Relaxed structures: P4/mmm FePt(100) on Cmcm TiSi2(010)

4 cells of FePt(100) on 3 of TiSi2(010), with [001] along [001]; the film is strained by −3.1% and −3.9% in the plane and +3.9% along its normal. The learned potential PET-MAD placed the film on the substrate, for up to three pairs of terminations. DFT then relaxed up to 6 Å on each side of the interface, with the rest of the substrate held and the rest of the film rigid, and the same atoms of each slab alone.

The interface (20 Fe, 20 Pt, 24 Si and 12 Ti atoms), relaxed in r2SCAN+rVV10:
76
Lattice="0 3.5634 0 -10.5672 0 0 0 0 40.32" pbc="T T F"
Si -7.049 0.892 7.254
Si -3.527 0.892 7.254
Si -0.005 0.892 7.254
Si -8.808 2.679 7.269
Si -5.286 2.679 7.269
Si -1.763 2.679 7.269
Ti -8.809 0.892 9.284
Ti -5.286 0.892 9.284
Ti -1.764 0.892 9.284
Si -7.048 2.674 9.771
Si -3.525 2.674 9.771
Si -0.003 2.674 9.771
Si -7.045 0.89 11.388
Si -3.523 0.89 11.388
Si 0 0.89 11.388
Ti -8.806 2.673 12.007
Ti -5.284 2.673 12.007
Ti -1.761 2.673 12.007
Si -8.806 0.891 14.005
Si -5.297 0.891 13.962
Si -1.748 0.891 13.962
Si -10.555 2.673 14.003
Si -7.057 2.673 14.003
Si -3.522 2.673 13.956
Ti -3.522 0.891 15.913
Ti -10.552 0.891 15.991
Ti -7.06 0.891 15.991
Si -5.274 2.673 16.505
Si -1.771 2.673 16.505
Si -8.806 2.673 16.864
Si -5.222 0.891 18.02
Si -1.822 0.891 18.02
Si -8.806 0.891 18.472
Ti -3.522 2.673 18.712
Ti -6.841 2.673 18.818
Ti -0.204 2.673 18.818
Fe -4.936 0.891 20.342
Fe -2.109 0.891 20.342
Fe -10.024 0.891 20.529
Fe -7.588 0.891 20.529
Pt -3.522 2.673 21.637
Pt -6.169 2.673 21.767
Pt -0.876 2.673 21.766
Pt -8.806 2.673 21.956
Fe -4.815 0.891 23.163
Fe -2.23 0.891 23.163
Fe -10.157 0.891 23.293
Fe -7.454 0.891 23.293
Pt -6.146 2.673 24.629
Pt -3.522 2.673 24.592
Pt -0.898 2.673 24.629
Pt -8.806 2.673 24.692
Fe -10.127 0.891 26.027
Fe -7.485 0.891 26.027
Fe -4.843 0.891 26.027
Fe -2.201 0.891 26.027
Pt -8.806 2.673 27.443
Pt -6.164 2.673 27.443
Pt -3.522 2.673 27.443
Pt -0.88 2.673 27.443
Fe -10.127 0.891 28.86
Fe -7.485 0.891 28.86
Fe -4.843 0.891 28.86
Fe -2.201 0.891 28.86
Pt -8.806 2.673 30.276
Pt -6.164 2.673 30.276
Pt -3.522 2.673 30.276
Pt -0.88 2.673 30.276
Fe -10.127 0.891 31.693
Fe -7.485 0.891 31.693
Fe -4.843 0.891 31.693
Fe -2.201 0.891 31.693
Pt -8.806 2.673 33.109
Pt -6.164 2.673 33.109
Pt -3.522 2.673 33.109
Pt -0.88 2.673 33.109

The strained slab of P4/mmm FePt(100) alone (20 Fe and 20 Pt atoms), relaxed in r2SCAN+rVV10:
40
Lattice="0 3.5634 0 -10.5672 0 0 0 0 25.92" pbc="T T F"
Fe -10.128 0.885 6.822
Fe -7.486 0.885 6.822
Fe -4.845 0.885 6.822
Fe -2.203 0.885 6.822
Pt -8.807 2.667 8.009
Pt -6.165 2.667 8.009
Pt -3.524 2.667 8.009
Pt -0.882 2.667 8.009
Fe -10.128 0.885 9.415
Fe -7.486 0.885 9.415
Fe -4.845 0.885 9.415
Fe -2.203 0.885 9.415
Pt -8.807 2.667 10.854
Pt -6.165 2.667 10.854
Pt -3.524 2.667 10.854
Pt -0.882 2.667 10.854
Fe -10.128 0.885 12.252
Fe -7.486 0.885 12.252
Fe -4.845 0.885 12.252
Fe -2.203 0.885 12.252
Pt -8.807 2.667 13.668
Pt -6.165 2.667 13.668
Pt -3.524 2.667 13.668
Pt -0.882 2.667 13.668
Fe -10.128 0.885 15.085
Fe -7.486 0.885 15.085
Fe -4.845 0.885 15.085
Fe -2.203 0.885 15.085
Pt -8.807 2.667 16.501
Pt -6.165 2.667 16.501
Pt -3.524 2.667 16.501
Pt -0.882 2.667 16.501
Fe -10.128 0.885 17.918
Fe -7.486 0.885 17.918
Fe -4.845 0.885 17.918
Fe -2.203 0.885 17.918
Pt -8.807 2.667 19.334
Pt -6.165 2.667 19.334
Pt -3.524 2.667 19.334
Pt -0.882 2.667 19.334

The interface (20 Fe, 20 Pt, 24 Si and 12 Ti atoms), relaxed in r2SCAN+rVV10:
76
Lattice="0 3.5634 0 -10.5672 0 0 0 0 40.32" pbc="T T F"
Si -8.805 0.889 6.996
Si -5.283 0.889 6.996
Si -1.76 0.889 6.996
Ti -7.045 2.671 7.586
Ti -3.522 2.671 7.586
Ti 0 2.671 7.586
Si -10.565 0.893 9.538
Si -7.043 0.893 9.538
Si -3.52 0.893 9.538
Si -8.805 2.675 9.56
Si -5.282 2.675 9.56
Si -1.76 2.675 9.56
Ti -8.806 0.891 11.556
Ti -5.284 0.891 11.556
Ti -1.761 0.891 11.556
Si -7.045 2.673 12.128
Si -3.522 2.673 12.128
Si 0 2.673 12.128
Si -7.045 0.891 13.704
Si -3.522 0.891 13.704
Si 0 0.891 13.704
Ti -8.817 2.673 14.308
Ti -5.283 2.673 14.261
Ti -1.75 2.673 14.308
Si -8.816 0.891 16.329
Si -5.284 0.891 16.261
Si -1.751 0.891 16.331
Si -7.04 2.673 16.277
Si -3.527 2.673 16.278
Si 0 2.673 16.375
Ti -7.005 0.891 18.208
Ti -3.563 0.891 18.21
Ti -10.566 0.891 18.359
Si -8.375 2.673 19.512
Si -5.278 2.673 19.527
Si -2.183 2.673 19.514
Fe -9.334 0.891 20.687
Fe -6.626 0.891 20.724
Fe -3.919 0.891 20.727
Fe -1.212 0.891 20.687
Pt -10.555 2.673 22.114
Pt -7.925 2.673 22.088
Pt -5.272 2.673 22.083
Pt -2.619 2.673 22.089
Fe -9.235 0.892 23.506
Fe -6.593 0.892 23.498
Fe -3.95 0.892 23.498
Fe -1.308 0.891 23.506
Pt -10.555 2.673 24.925
Pt -7.912 2.673 24.909
Pt -5.271 2.673 24.905
Pt -2.63 2.673 24.91
Fe -9.234 0.892 26.306
Fe -6.592 0.892 26.306
Fe -3.95 0.892 26.306
Fe -1.308 0.892 26.306
Pt -10.555 2.673 27.722
Pt -7.913 2.673 27.722
Pt -5.271 2.673 27.722
Pt -2.629 2.673 27.722
Fe -9.234 0.892 29.139
Fe -6.592 0.892 29.139
Fe -3.95 0.892 29.139
Fe -1.308 0.892 29.139
Pt -10.555 2.673 30.555
Pt -7.913 2.673 30.555
Pt -5.271 2.673 30.555
Pt -2.629 2.673 30.555
Fe -9.234 0.892 31.972
Fe -6.592 0.892 31.972
Fe -3.95 0.892 31.972
Fe -1.308 0.892 31.972
Pt -10.555 2.673 33.389
Pt -7.913 2.673 33.389
Pt -5.271 2.673 33.389
Pt -2.629 2.673 33.389

The interface (20 Fe, 20 Pt, 24 Si and 12 Ti atoms), relaxed in r2SCAN+rVV10:
76
Lattice="0 3.5634 0 -10.5672 0 0 0 0 40.32" pbc="T T F"
Ti -7.048 0.891 7.201
Ti -3.526 0.891 7.201
Ti -0.003 0.891 7.201
Si -8.809 2.673 7.384
Si -5.287 2.673 7.384
Si -1.764 2.673 7.384
Si -8.807 0.889 9.112
Si -5.284 0.889 9.112
Si -1.762 0.889 9.112
Ti -7.044 2.67 9.781
Ti -3.522 2.67 9.781
Ti 0.001 2.67 9.781
Si -7.045 0.891 11.734
Si -3.522 0.891 11.734
Si 0 0.891 11.734
Si -8.806 2.673 11.741
Si -5.284 2.673 11.741
Si -1.761 2.673 11.741
Ti -8.806 0.891 13.721
Ti -5.284 0.891 13.721
Ti -1.761 0.891 13.721
Si -10.565 2.673 14.282
Si -7.045 2.673 14.35
Si -3.525 2.673 14.282
Si -3.515 0.891 15.868
Si -0.007 0.891 15.868
Si -7.045 0.891 15.966
Ti -1.761 2.673 16.413
Ti -8.835 2.673 16.472
Ti -5.255 2.673 16.473
Si -8.899 0.891 18.355
Si -5.19 0.891 18.355
Si -1.761 0.891 18.358
Si -3.483 2.673 18.451
Si -0.039 2.673 18.451
Si -7.045 2.673 19.171
Fe -3.364 0.891 20.076
Fe -0.158 0.891 20.076
Fe -8.241 0.891 20.49
Fe -5.848 0.891 20.491
Pt -1.761 2.673 21.447
Pt -9.701 2.673 21.731
Pt -4.388 2.673 21.731
Pt -7.044 2.673 21.907
Fe -3.009 0.891 23.037
Fe -0.513 0.891 23.037
Fe -8.417 0.891 23.222
Fe -5.672 0.891 23.222
Pt -1.761 2.673 24.503
Pt -9.712 2.673 24.554
Pt -7.044 2.673 24.613
Pt -4.377 2.673 24.554
Fe -8.365 0.892 25.95
Fe -5.723 0.892 25.95
Fe -3.082 0.892 25.95
Fe -0.44 0.892 25.95
Pt -9.686 2.673 27.366
Pt -7.044 2.673 27.366
Pt -4.402 2.673 27.366
Pt -1.761 2.673 27.366
Fe -8.365 0.892 28.783
Fe -5.723 0.892 28.783
Fe -3.082 0.892 28.783
Fe -0.44 0.892 28.783
Pt -9.686 2.673 30.199
Pt -7.044 2.673 30.199
Pt -4.402 2.673 30.199
Pt -1.761 2.673 30.199
Fe -8.365 0.892 31.616
Fe -5.723 0.892 31.616
Fe -3.082 0.892 31.616
Fe -0.44 0.892 31.616
Pt -9.686 2.673 33.032
Pt -7.044 2.673 33.032
Pt -4.402 2.673 33.032
Pt -1.761 2.673 33.032
